Relaxed structures from a DFT study of Ti(OMe)4 adsorbed on Si(100)-(2×1), with one OH and one H on each dimer, and every OH on the same side of the row

They can include metastable forms and reference structures, such as a clean host or a free molecule. Learned potentials proposed many of the starting structures, and made any amorphous part.

A slab (C4H36O8Si56Ti), relaxed in r2SCAN+rVV10 with the first 32 atoms held:
105
Lattice="10.8715 0 0 0 10.8715 0 0 0 35" pbc="T T F"
H 0.806 0.806 5.006
H 6.239 0.804 5
H 1.912 1.912 5.006
H 7.35 1.914 5
H 3.524 3.524 5.006
H 8.957 3.522 5
H 4.63 4.63 5.006
H 10.068 4.632 5
H 0.804 6.239 5
H 6.242 6.242 5.006
H 7.348 7.348 5.006
H 1.914 7.35 5
H 3.522 8.957 5
H 8.959 8.959 5.006
H 4.632 10.068 5
H 10.066 10.066 5.006
Si 0 0 5.928
Si 5.436 0 5.928
Si 2.718 2.718 5.928
Si 8.154 2.718 5.928
Si 0 5.436 5.928
Si 5.436 5.436 5.928
Si 2.718 8.154 5.928
Si 8.154 8.154 5.928
Si 4.077 1.359 7.287
Si 9.513 1.359 7.287
Si 1.359 4.077 7.287
Si 6.795 4.077 7.287
Si 4.077 6.795 7.287
Si 9.513 6.795 7.287
Si 1.359 9.513 7.287
Si 6.795 9.513 7.287
Si 8.128 0.021 8.642
Si 5.449 2.693 8.645
Si 10.855 2.743 8.644
Si 8.183 5.42 8.644
Si 2.692 5.456 8.645
Si 0.017 8.125 8.644
Si 5.413 8.182 8.641
Si 2.744 10.857 8.645
Si 1.371 1.372 9.928
Si 4.059 4.065 9.928
Si 6.802 6.81 9.915
Si 9.502 9.503 9.917
Si 6.786 1.354 10.077
Si 9.53 4.088 10.078
Si 1.353 6.787 10.083
Si 4.08 9.518 10.08
Si 5.455 5.419 11.199
Si 0.022 10.847 11.204
Si 2.712 2.721 11.294
Si 8.148 8.159 11.268
Si 8.166 2.717 11.44
Si 0.015 5.43 11.511
Si 2.715 8.153 11.463
Si 5.434 10.869 11.495
Si 9.598 1.274 12.645
Si 6.742 4.14 12.681
Si 4.154 6.704 12.663
Si 9.448 6.87 12.743
Si 1.297 9.583 12.717
Si 4.01 1.418 12.763
Si 1.418 3.997 12.821
Si 6.853 9.449 12.773
Si 4.99 3.21 13.933
Si 3.29 4.922 13.937
Si 7.643 5.927 13.92
Si 5.908 7.611 13.93
Si 10.361 8.688 13.93
Si 8.667 10.415 13.937
Si 2.199 0.496 13.96
Si 0.44 2.167 13.985
H 2.539 0.059 15.344
H 5.478 2.891 15.301
H 7.966 5.541 15.328
H 10.799 5.629 15.28
H 10.724 8.363 15.342
O 8.272 0.052 15.47
O 10.638 2.414 15.469
O 2.971 5.447 15.516
O 5.273 7.867 15.456
H 8.832 0.769 15.795
H 3.584 6.118 15.86
H 0.131 3.146 16.027
H 5.831 8.32 16.094
C 0.07 5.665 16.367
H 4.495 1.215 16.555
H 0.652 6.561 16.6
O 3.226 2.824 16.667
O 0.723 4.497 16.812
H 9.959 5.748 16.84
C 3.847 1.718 17.279
Ti 2.463 4.295 17.438
H 3.096 1.002 17.628
O 3.543 5.673 18
H 4.46 2.027 18.132
H 0.05 3.197 19.144
O 2.065 3.618 19.061
H 5.241 5.773 19.161
C 4.164 5.96 19.227
H 4.012 7.015 19.477
C 0.976 3.01 19.699
H 1.131 1.929 19.768
H 3.749 5.344 20.032
H 0.868 3.409 20.713

A slab (C4H36O8Si56Ti), relaxed in r2SCAN+rVV10 with the first 32 atoms held:
105
Lattice="10.8715 0 0 0 10.8715 0 0 0 35" pbc="T T F"
H 0.806 0.806 5.006
H 6.239 0.804 5
H 1.912 1.912 5.006
H 7.35 1.914 5
H 3.524 3.524 5.006
H 8.957 3.522 5
H 4.63 4.63 5.006
H 10.068 4.632 5
H 0.804 6.239 5
H 6.242 6.242 5.006
H 7.348 7.348 5.006
H 1.914 7.35 5
H 3.522 8.957 5
H 8.959 8.959 5.006
H 4.632 10.068 5
H 10.066 10.066 5.006
Si 0 0 5.928
Si 5.436 0 5.928
Si 2.718 2.718 5.928
Si 8.154 2.718 5.928
Si 0 5.436 5.928
Si 5.436 5.436 5.928
Si 2.718 8.154 5.928
Si 8.154 8.154 5.928
Si 4.077 1.359 7.287
Si 9.513 1.359 7.287
Si 1.359 4.077 7.287
Si 6.795 4.077 7.287
Si 4.077 6.795 7.287
Si 9.513 6.795 7.287
Si 1.359 9.513 7.287
Si 6.795 9.513 7.287
Si 8.131 0.028 8.641
Si 5.462 2.703 8.645
Si 10.846 2.739 8.642
Si 8.167 5.411 8.645
Si 2.701 5.46 8.644
Si 0.029 8.138 8.644
Si 5.41 8.174 8.645
Si 2.735 10.843 8.644
Si 1.348 1.349 9.917
Si 4.089 4.09 9.928
Si 6.776 6.782 9.928
Si 9.52 9.527 9.916
Si 6.797 1.363 10.08
Si 9.504 4.072 10.076
Si 1.376 6.805 10.079
Si 4.071 9.505 10.083
Si 2.74 2.692 11.204
Si 8.173 8.136 11.2
Si 10.865 0.005 11.268
Si 5.429 5.439 11.294
Si 0.012 5.434 11.441
Si 8.152 2.715 11.494
Si 2.733 8.147 11.512
Si 5.433 10.869 11.463
Si 1.444 3.991 12.644
Si 4.014 1.428 12.716
Si 9.459 6.856 12.682
Si 6.872 9.421 12.663
Si 1.294 9.587 12.743
Si 9.57 1.295 12.773
Si 6.728 4.135 12.761
Si 4.136 6.714 12.822
Si 2.207 0.534 13.93
Si 0.513 2.261 13.936
Si 7.708 5.925 13.934
Si 6.008 7.638 13.939
Si 10.36 8.644 13.92
Si 8.625 10.328 13.93
Si 4.917 3.213 13.958
Si 3.158 4.883 13.985
H 2.571 0.21 15.342
H 5.26 2.775 15.341
H 8.193 5.603 15.303
H 2.64 8.345 15.271
H 10.682 8.259 15.329
O 0.117 2.769 15.469
O 2.485 5.128 15.47
O 5.69 8.163 15.519
O 7.99 10.584 15.456
H 0.675 3.487 15.795
H 6.3 8.839 15.86
H 2.845 5.864 16.025
H 8.549 0.164 16.095
C 2.786 8.383 16.358
H 7.225 3.946 16.592
H 3.373 9.277 16.587
O 5.95 5.552 16.683
O 3.435 7.213 16.804
H 1.805 8.472 16.833
C 6.54 4.43 17.297
Ti 5.172 7.02 17.443
H 5.774 3.705 17.588
O 6.231 8.412 18.009
H 7.108 4.718 18.188
H 2.753 5.896 19.12
O 4.763 6.344 19.063
H 7.905 8.539 19.202
C 6.826 8.72 19.244
H 6.663 9.777 19.477
C 3.672 5.736 19.696
H 3.842 4.659 19.793
H 6.399 8.112 20.049
H 3.54 6.157 20.697

A slab (C4H36O8Si56Ti), relaxed in r2SCAN+rVV10 with the first 32 atoms held:
105
Lattice="10.8715 0 0 0 10.8715 0 0 0 35" pbc="T T F"
H 0.806 0.806 5.006
H 6.239 0.804 5
H 1.912 1.912 5.006
H 7.35 1.914 5
H 3.524 3.524 5.006
H 8.957 3.522 5
H 4.63 4.63 5.006
H 10.068 4.632 5
H 0.804 6.239 5
H 6.242 6.242 5.006
H 7.348 7.348 5.006
H 1.914 7.35 5
H 3.522 8.957 5
H 8.959 8.959 5.006
H 4.632 10.068 5
H 10.066 10.066 5.006
Si 0 0 5.928
Si 5.436 0 5.928
Si 2.718 2.718 5.928
Si 8.154 2.718 5.928
Si 0 5.436 5.928
Si 5.436 5.436 5.928
Si 2.718 8.154 5.928
Si 8.154 8.154 5.928
Si 4.077 1.359 7.287
Si 9.513 1.359 7.287
Si 1.359 4.077 7.287
Si 6.795 4.077 7.287
Si 4.077 6.795 7.287
Si 9.513 6.795 7.287
Si 1.359 9.513 7.287
Si 6.795 9.513 7.287
Si 8.132 0.024 8.644
Si 5.457 2.698 8.644
Si 10.85 2.738 8.645
Si 8.181 5.407 8.642
Si 2.695 5.46 8.643
Si 0.023 8.133 8.643
Si 5.411 8.177 8.64
Si 2.732 10.857 8.648
Si 1.351 1.363 9.94
Si 4.074 4.078 9.922
Si 6.795 6.791 9.907
Si 9.516 9.517 9.921
Si 6.797 1.364 10.078
Si 9.517 4.07 10.084
Si 1.358 6.795 10.079
Si 4.073 9.515 10.073
Si 5.451 5.427 11.232
Si 8.164 8.136 11.22
Si 2.721 2.724 11.253
Si 10.863 10.869 11.264
Si 5.435 0 11.465
Si 8.165 2.705 11.486
Si 0.011 5.426 11.479
Si 2.72 8.154 11.473
Si 4.013 1.426 12.725
Si 6.736 4.142 12.722
Si 4.154 6.719 12.707
Si 9.445 6.852 12.711
Si 6.866 9.43 12.685
Si 1.293 9.575 12.735
Si 9.567 1.273 12.769
Si 1.43 4.005 12.752
Si 2.215 0.508 13.935
Si 4.943 3.22 13.932
Si 3.237 4.939 13.95
Si 7.652 5.94 13.932
Si 5.94 7.653 13.923
Si 10.362 8.641 13.925
Si 0.489 2.219 13.98
Si 8.625 10.318 13.966
H 2.619 0.126 15.324
H 5.318 2.861 15.336
H 8.016 5.582 15.338
H 10.688 8.258 15.331
O 0.026 2.66 15.499
O 2.837 5.398 15.508
O 5.45 8.086 15.463
O 8.063 10.538 15.507
H 3.465 6.02 15.892
H 2.45 8.68 15.851
H 6.025 8.74 15.878
H 0.584 2.343 16.237
H 8.747 10.702 16.193
H 1.635 7.51 16.912
C 2.164 8.465 16.885
H 3.564 1.67 17.012
H 2.718 3.233 17.016
H 8.994 2.214 17.149
O 1.328 9.481 17.374
O 9.79 0.339 17.487
O 1.555 1.61 17.493
C 2.805 2.268 17.525
H 3.074 8.401 17.489
C 9.048 1.468 17.945
Ti 0.667 0.11 18.03
H 8.041 1.145 18.217
H 3.116 2.437 18.559
H 9.517 1.921 18.826
O 0.744 0.041 19.823
H 1.458 9.125 20.573
C 1.02 10.07 20.909
H 0.098 9.853 21.455
H 1.72 10.562 21.589

A slab (C4H36O8Si56Ti), relaxed in r2SCAN+rVV10 with the first 32 atoms held:
105
Lattice="10.8715 0 0 0 10.8715 0 0 0 35" pbc="T T F"
H 0.806 0.806 5.006
H 6.239 0.804 5
H 1.912 1.912 5.006
H 7.35 1.914 5
H 3.524 3.524 5.006
H 8.957 3.522 5
H 4.63 4.63 5.006
H 10.068 4.632 5
H 0.804 6.239 5
H 6.242 6.242 5.006
H 7.348 7.348 5.006
H 1.914 7.35 5
H 3.522 8.957 5
H 8.959 8.959 5.006
H 4.632 10.068 5
H 10.066 10.066 5.006
Si 0 0 5.928
Si 5.436 0 5.928
Si 2.718 2.718 5.928
Si 8.154 2.718 5.928
Si 0 5.436 5.928
Si 5.436 5.436 5.928
Si 2.718 8.154 5.928
Si 8.154 8.154 5.928
Si 4.077 1.359 7.287
Si 9.513 1.359 7.287
Si 1.359 4.077 7.287
Si 6.795 4.077 7.287
Si 4.077 6.795 7.287
Si 9.513 6.795 7.287
Si 1.359 9.513 7.287
Si 6.795 9.513 7.287
Si 8.128 0.021 8.644
Si 5.449 2.691 8.643
Si 10.854 2.742 8.645
Si 8.185 5.419 8.644
Si 2.691 5.457 8.644
Si 0.015 8.126 8.643
Si 5.414 8.181 8.642
Si 2.744 10.859 8.645
Si 1.37 1.373 9.93
Si 4.057 4.061 9.922
Si 6.808 6.811 9.915
Si 9.501 9.502 9.922
Si 6.785 1.353 10.078
Si 9.527 4.085 10.081
Si 1.349 6.788 10.081
Si 4.082 9.522 10.079
Si 5.462 5.41 11.187
Si 0.025 10.844 11.206
Si 2.706 2.728 11.294
Si 8.146 8.16 11.278
Si 8.164 2.713 11.446
Si 5.434 0 11.501
Si 0.011 5.43 11.511
Si 2.712 8.158 11.452
Si 9.598 1.268 12.645
Si 4.158 6.705 12.627
Si 6.737 4.136 12.688
Si 9.448 6.867 12.748
Si 1.299 9.581 12.722
Si 4.003 1.424 12.76
Si 1.413 4.006 12.825
Si 6.853 9.453 12.789
Si 4.969 3.221 13.934
Si 3.285 4.951 13.925
Si 7.636 5.928 13.919
Si 5.894 7.603 13.918
Si 10.373 8.674 13.941
Si 8.679 10.408 13.95
Si 2.196 0.501 13.961
Si 0.436 2.171 13.982
H 5.429 2.893 15.311
H 7.942 5.548 15.33
H 10.758 8.329 15.344
H 2.546 0.08 15.351
O 5.212 7.821 15.434
O 8.296 0.056 15.482
O 10.644 2.425 15.469
O 2.996 5.549 15.485
H 8.861 0.774 15.798
H 3.576 6.282 15.753
H 0.083 3.233 15.957
H 5.749 8.242 16.111
O 0.563 4.645 16.646
H 10.239 6.328 16.554
O 3.076 3.019 16.786
H 3.894 1.142 16.887
H 9.42 4.825 17.019
C 10.343 5.403 17.127
C 3.896 2.083 17.444
Ti 2.28 4.551 17.375
H 4.928 2.442 17.506
O 3.215 5.949 18.083
H 10.475 5.655 18.186
H 3.53 1.897 18.46
H 1.092 2.004 18.615
H 10.702 3.169 19.046
O 1.748 3.933 19.01
C 0.864 2.867 19.252
C 3.487 6.433 19.371
H 3.135 7.465 19.464
H 4.565 6.416 19.559
H 2.986 5.817 20.126
H 0.934 2.561 20.299

A slab (C4H36O8Si56Ti), relaxed in r2SCAN+rVV10 with the first 32 atoms held:
105
Lattice="10.8715 0 0 0 10.8715 0 0 0 35" pbc="T T F"
H 0.806 0.806 5.006
H 6.239 0.804 5
H 1.912 1.912 5.006
H 7.35 1.914 5
H 3.524 3.524 5.006
H 8.957 3.522 5
H 4.63 4.63 5.006
H 10.068 4.632 5
H 0.804 6.239 5
H 6.242 6.242 5.006
H 7.348 7.348 5.006
H 1.914 7.35 5
H 3.522 8.957 5
H 8.959 8.959 5.006
H 4.632 10.068 5
H 10.066 10.066 5.006
Si 0 0 5.928
Si 5.436 0 5.928
Si 2.718 2.718 5.928
Si 8.154 2.718 5.928
Si 0 5.436 5.928
Si 5.436 5.436 5.928
Si 2.718 8.154 5.928
Si 8.154 8.154 5.928
Si 4.077 1.359 7.287
Si 9.513 1.359 7.287
Si 1.359 4.077 7.287
Si 6.795 4.077 7.287
Si 4.077 6.795 7.287
Si 9.513 6.795 7.287
Si 1.359 9.513 7.287
Si 6.795 9.513 7.287
Si 8.134 0.023 8.644
Si 5.466 2.694 8.642
Si 10.847 2.741 8.646
Si 8.176 5.41 8.642
Si 2.697 5.458 8.64
Si 0.02 8.141 8.648
Si 5.412 8.175 8.643
Si 2.731 10.85 8.644
Si 1.345 1.353 9.928
Si 4.084 4.077 9.911
Si 6.794 6.79 9.918
Si 9.514 9.526 9.935
Si 6.807 1.36 10.082
Si 9.51 4.076 10.084
Si 1.362 6.797 10.072
Si 4.067 9.51 10.073
Si 2.736 2.702 11.216
Si 5.44 5.429 11.242
Si 8.165 8.138 11.232
Si 10.858 0.014 11.283
Si 8.168 2.71 11.498
Si 0.012 5.435 11.466
Si 2.713 8.149 11.479
Si 5.439 10.863 11.455
Si 4.013 1.409 12.704
Si 1.44 3.984 12.684
Si 6.73 4.141 12.729
Si 4.165 6.739 12.728
Si 9.459 6.861 12.724
Si 6.864 9.436 12.692
Si 1.285 9.576 12.739
Si 9.59 1.315 12.81
Si 2.236 0.49 13.934
Si 4.942 3.188 13.93
Si 3.251 4.9 13.878
Si 7.662 5.938 13.92
Si 10.33 8.684 13.939
Si 0.555 2.231 14.003
Si 5.969 7.66 13.953
Si 8.606 10.378 13.96
H 1.573 6.919 14.926
H 2.64 0.095 15.316
H 5.289 2.786 15.328
H 8.043 5.576 15.325
H 0.673 5.433 15.36
H 10.652 8.336 15.357
O 0.25 2.72 15.545
O 2.754 5.304 15.465
O 5.632 8.114 15.51
O 8.095 10.764 15.494
C 1.535 6.061 15.601
H 7.431 10.162 15.849
H 1.077 2.942 16.037
H 5.374 7.311 16.013
O 5.185 5.494 16.25
H 6.086 5.226 16.462
H 1.472 6.407 16.631
O 2.654 3.047 16.809
Ti 3.809 4.511 17.172
H 1.753 1.302 17.416
H 3.527 1.283 17.473
C 2.64 1.9 17.645
H 7.003 3.532 17.579
H 6.188 1.968 17.742
O 5.019 3.615 18.14
C 6.262 2.974 18.166
O 3.021 5.597 18.372
H 2.607 2.177 18.704
H 6.621 2.901 19.196
H 3.94 7.261 19.172
C 3.505 6.308 19.486
H 4.27 5.728 20.013
H 2.678 6.507 20.172

The free adsorbate (C4H12O4Ti), relaxed in r2SCAN+rVV10:
21
C4H12O4Ti
Ti -0.017 -0.124 -0.352
C -1.716 -1.174 1.963
O -0.597 -0.795 1.214
H -1.745 -2.263 2.072
H -1.664 -0.729 2.961
H -2.643 -0.847 1.482
C -1.956 1.697 -1.821
O -1.397 0.516 -1.316
H -2.933 1.876 -1.361
H -2.095 1.609 -2.902
H -1.312 2.559 -1.621
C 1.793 1.837 1.104
O 1.149 1.19 0.042
H 2.877 1.732 1.005
H 1.485 1.415 2.067
H 1.548 2.903 1.096
C 1.883 -2.309 -1.116
O 0.805 -1.434 -1.3
H 1.918 -3.023 -1.944
H 1.783 -2.872 -0.181
H 2.833 -1.763 -1.093

A slab (H24O4Si56), relaxed in r2SCAN+rVV10 with the first 32 atoms held:
84
Lattice="10.8715 0 0 0 10.8715 0 0 0 28" pbc="T T F"
H 0.806 0.806 5.006
H 6.239 0.804 5
H 1.912 1.912 5.006
H 7.35 1.914 5
H 3.524 3.524 5.006
H 8.957 3.522 5
H 4.63 4.63 5.006
H 10.068 4.632 5
H 0.804 6.239 5
H 6.242 6.242 5.006
H 7.348 7.348 5.006
H 1.914 7.35 5
H 3.522 8.957 5
H 8.959 8.959 5.006
H 4.632 10.068 5
H 10.066 10.066 5.006
Si 0 0 5.928
Si 5.436 0 5.928
Si 2.718 2.718 5.928
Si 8.154 2.718 5.928
Si 0 5.436 5.928
Si 5.436 5.436 5.928
Si 2.718 8.154 5.928
Si 8.154 8.154 5.928
Si 4.077 1.359 7.287
Si 9.513 1.359 7.287
Si 1.359 4.077 7.287
Si 6.795 4.077 7.287
Si 4.077 6.795 7.287
Si 9.513 6.795 7.287
Si 1.359 9.513 7.287
Si 6.795 9.513 7.287
Si 8.132 0.024 8.643
Si 5.46 2.699 8.644
Si 10.848 2.74 8.645
Si 8.175 5.409 8.643
Si 2.696 5.459 8.643
Si 0.025 8.136 8.643
Si 5.412 8.177 8.643
Si 2.734 10.85 8.645
Si 1.351 1.356 9.929
Si 4.08 4.082 9.922
Si 6.791 6.788 9.916
Si 9.519 9.521 9.921
Si 6.799 1.363 10.08
Si 9.509 4.071 10.083
Si 1.361 6.797 10.078
Si 4.072 9.513 10.077
Si 2.734 2.705 11.232
Si 8.174 8.133 11.217
Si 10.865 0.003 11.265
Si 5.439 5.435 11.251
Si 5.437 0 11.465
Si 8.159 2.71 11.494
Si 0.007 5.43 11.467
Si 2.72 8.152 11.482
Si 4.014 1.422 12.729
Si 1.438 3.997 12.7
Si 6.726 4.143 12.734
Si 4.15 6.73 12.745
Si 9.453 6.857 12.719
Si 6.883 9.435 12.672
Si 1.291 9.58 12.734
Si 9.577 1.287 12.776
Si 2.22 0.502 13.943
Si 3.225 4.913 13.944
Si 7.658 5.937 13.934
Si 5.972 7.672 13.928
Si 10.364 8.653 13.939
Si 0.515 2.225 13.962
Si 4.937 3.213 13.95
Si 8.628 10.35 13.965
H 2.596 0.137 15.342
H 8.021 5.586 15.341
H 10.738 8.263 15.335
H 5.296 2.85 15.353
O 0.062 2.673 15.493
O 2.827 5.25 15.535
O 5.669 8.27 15.459
O 8.124 10.752 15.49
H 2.172 5.944 15.658
H 7.421 10.196 15.845
H 0.727 3.14 16.006
H 5.283 7.657 16.091
